Relaxed surfaces of Ca2Sn3O8 (C2/m)

Miller indices refer to the conventional cell with roughly a = 11.4 Å, b = 6.4 Å, c = 5.3 Å, beta = 110.7°. A slab's termination, or an adsorbate's site, needn't be the most stable one. Unless it was free, the lattice is the bulk crystal's, which may come from another functional.

A (31-1) slab (6 Ca, 24 O and 9 Sn atoms), relaxed in r2SCAN:
39
Lattice="7.035 0 0 0.334 8.2863 0 0 0 23.5648" pbc="T T F"
O 2.109 0.285 7.532
O 5.203 0.893 7.69
Sn 3.448 1.707 8.039
O 1.889 3.128 7.984
O 4.501 3.479 8.384
Ca 6.713 2.421 8.593
Sn 2.92 4.63 8.812
Ca 5.979 7.306 8.767
O 1.189 5.92 8.975
O 3.882 6.376 9.168
Sn 2.296 7.745 9.341
O 0.192 0.457 9.79
O 3.212 0.963 9.951
O 6.74 3.632 10.595
O 2.633 4.323 10.786
Sn 0.807 5.279 11.03
O 6.291 6.644 11.091
O 1.975 7.035 11.377
Sn 0 0 11.782
Ca 3.205 2.285 11.792
Ca 4.164 6.001 11.773
O 5.394 1.251 12.188
O 1.078 1.642 12.474
Sn 6.562 3.007 12.535
O 4.736 3.963 12.778
O 0.629 4.654 12.97
O 4.157 7.324 13.614
O 7.177 7.829 13.774
Sn 5.073 0.541 14.224
O 3.487 1.91 14.397
O 6.18 2.366 14.59
Ca 1.39 0.98 14.798
Sn 4.449 3.657 14.753
Ca 0.655 5.865 14.971
O 2.868 4.807 15.181
Sn 3.921 6.579 15.525
O 5.48 5.159 15.581
O 2.166 7.393 15.875
O 5.26 8.002 16.033

A (31-1) slab with H added as an adsorbate (6 Ca, 1 H, 24 O and 9 Sn atoms), relaxed in r2SCAN with the first 24 atoms held:
40
Lattice="7.035 0 0 0.334 8.2863 0 0 0 23.5648" pbc="T T F"
O 2.109 0.285 6.282
O 5.203 0.893 6.44
O 1.889 3.128 6.734
Sn 3.448 1.707 6.789
O 4.501 3.479 7.134
Ca 6.713 2.421 7.343
Ca 5.979 7.306 7.517
Sn 2.92 4.63 7.562
O 1.189 5.92 7.725
O 3.882 6.376 7.918
Sn 2.296 7.745 8.091
O 0.192 0.457 8.54
O 3.212 0.963 8.701
O 6.74 3.632 9.345
O 2.633 4.323 9.536
Sn 0.807 5.279 9.78
O 6.291 6.644 9.841
O 1.975 7.035 10.127
Sn 0 0 10.532
Ca 3.205 2.285 10.542
Ca 4.164 6.001 10.523
O 5.394 1.251 10.938
O 1.078 1.642 11.224
Sn 6.562 3.007 11.285
O 4.754 3.986 11.584
O 0.678 4.632 11.712
O 4.116 7.31 12.486
O 7.199 7.815 12.539
Sn 5.072 0.559 12.983
O 3.471 1.912 13.078
O 6.242 2.338 13.328
Ca 1.365 1.098 13.46
Sn 4.472 3.646 13.58
Ca 0.694 5.808 13.633
O 2.912 4.911 14.037
O 5.608 5.158 14.338
Sn 4.077 6.569 14.404
O 2.122 7.517 14.821
O 5.255 8.131 14.859
H 2.003 7.623 15.771

A (31-1) slab with H added as an adsorbate (6 Ca, 1 H, 24 O and 9 Sn atoms, net moment 1 μB), relaxed in r2SCAN with the first 24 atoms held:
40
Lattice="7.035 0 0 0.334 8.2863 0 0 0 23.5648" pbc="T T F"
O 2.109 0.285 6.282
O 5.203 0.893 6.44
O 1.889 3.128 6.734
Sn 3.448 1.707 6.789
O 4.501 3.479 7.134
Ca 6.713 2.421 7.343
Ca 5.979 7.306 7.517
Sn 2.92 4.63 7.562
O 1.189 5.92 7.725
O 3.882 6.376 7.918
Sn 2.296 7.745 8.091
O 0.192 0.457 8.54
O 3.212 0.963 8.701
O 6.74 3.632 9.345
O 2.633 4.323 9.536
Sn 0.807 5.279 9.78
O 6.291 6.644 9.841
O 1.975 7.035 10.127
Sn 0 0 10.532
Ca 3.205 2.285 10.542
Ca 4.164 6.001 10.523
O 5.394 1.251 10.938
O 1.078 1.642 11.224
Sn 6.562 3.007 11.285
O 4.765 3.952 11.668
O 0.642 4.654 11.704
O 4.218 7.328 12.388
O 7.146 7.813 12.539
Sn 5.078 0.596 12.895
O 3.46 1.822 13.029
O 6.29 2.276 13.323
Ca 1.366 1.035 13.51
Sn 4.442 3.599 13.718
Ca 0.644 5.844 13.674
O 2.794 4.845 13.82
Sn 3.834 6.539 14.21
O 5.463 5.359 14.34
O 2.185 7.469 14.665
O 5.209 8.138 14.864
H 4.471 0.515 15.438

A (31-1) slab (6 Ca, 24 O and 9 Sn atoms), relaxed in HSE06+D4 with the first 24 atoms held:
39
Lattice="7.035 0 0 0.334 8.2863 0 0 0 23.5648" pbc="T T F"
O 2.109 0.285 6.282
O 5.203 0.893 6.44
O 1.889 3.128 6.734
Sn 3.448 1.707 6.789
O 4.501 3.479 7.134
Ca 6.713 2.421 7.343
Ca 5.979 7.306 7.517
Sn 2.92 4.63 7.562
O 1.189 5.92 7.725
O 3.882 6.376 7.918
Sn 2.296 7.745 8.091
O 0.192 0.457 8.54
O 3.212 0.963 8.701
O 6.74 3.632 9.345
O 2.633 4.323 9.536
Sn 0.807 5.279 9.78
O 6.291 6.644 9.841
O 1.975 7.035 10.127
Sn 0 0 10.532
Ca 3.205 2.285 10.542
Ca 4.164 6.001 10.523
O 5.394 1.251 10.938
O 1.078 1.642 11.224
Sn 6.562 3.007 11.285
O 4.742 3.96 11.512
O 0.622 4.649 11.705
O 4.165 7.336 12.334
O 7.167 7.84 12.51
Sn 5.069 0.55 12.952
O 3.491 1.918 13.126
O 6.164 2.372 13.319
Ca 1.399 0.971 13.517
Sn 4.445 3.661 13.472
Ca 0.654 5.866 13.684
O 2.875 4.811 13.888
Sn 3.92 6.576 14.223
O 5.472 5.16 14.286
O 2.172 7.381 14.574
O 5.238 7.999 14.742

A (31-1) slab with H added as an adsorbate (6 Ca, 1 H, 24 O and 9 Sn atoms, net moment 1 μB), relaxed in HSE06+D4 with the first 24 atoms held:
40
Lattice="7.035 0 0 0.334 8.2863 0 0 0 23.5648" pbc="T T F"
O 2.109 0.285 6.282
O 5.203 0.893 6.44
O 1.889 3.128 6.734
Sn 3.448 1.707 6.789
O 4.501 3.479 7.134
Ca 6.713 2.421 7.343
Ca 5.979 7.306 7.517
Sn 2.92 4.63 7.562
O 1.189 5.92 7.725
O 3.882 6.376 7.918
Sn 2.296 7.745 8.091
O 0.192 0.457 8.54
O 3.212 0.963 8.701
O 6.74 3.632 9.345
O 2.633 4.323 9.536
Sn 0.807 5.279 9.78
O 6.291 6.644 9.841
O 1.975 7.035 10.127
Sn 0 0 10.532
Ca 3.205 2.285 10.542
Ca 4.164 6.001 10.523
O 5.394 1.251 10.938
O 1.078 1.642 11.224
Sn 6.562 3.007 11.285
O 4.77 3.945 11.651
O 0.633 4.65 11.691
O 4.226 7.34 12.36
O 7.138 7.821 12.525
Sn 5.076 0.602 12.876
O 3.463 1.824 13.012
O 6.283 2.274 13.303
Ca 1.368 1.034 13.483
Ca 0.641 5.848 13.64
Sn 4.434 3.606 13.686
O 2.799 4.853 13.779
Sn 3.834 6.539 14.16
O 5.453 5.363 14.298
O 2.195 7.465 14.62
O 5.196 8.135 14.828
H 4.459 0.505 15.406
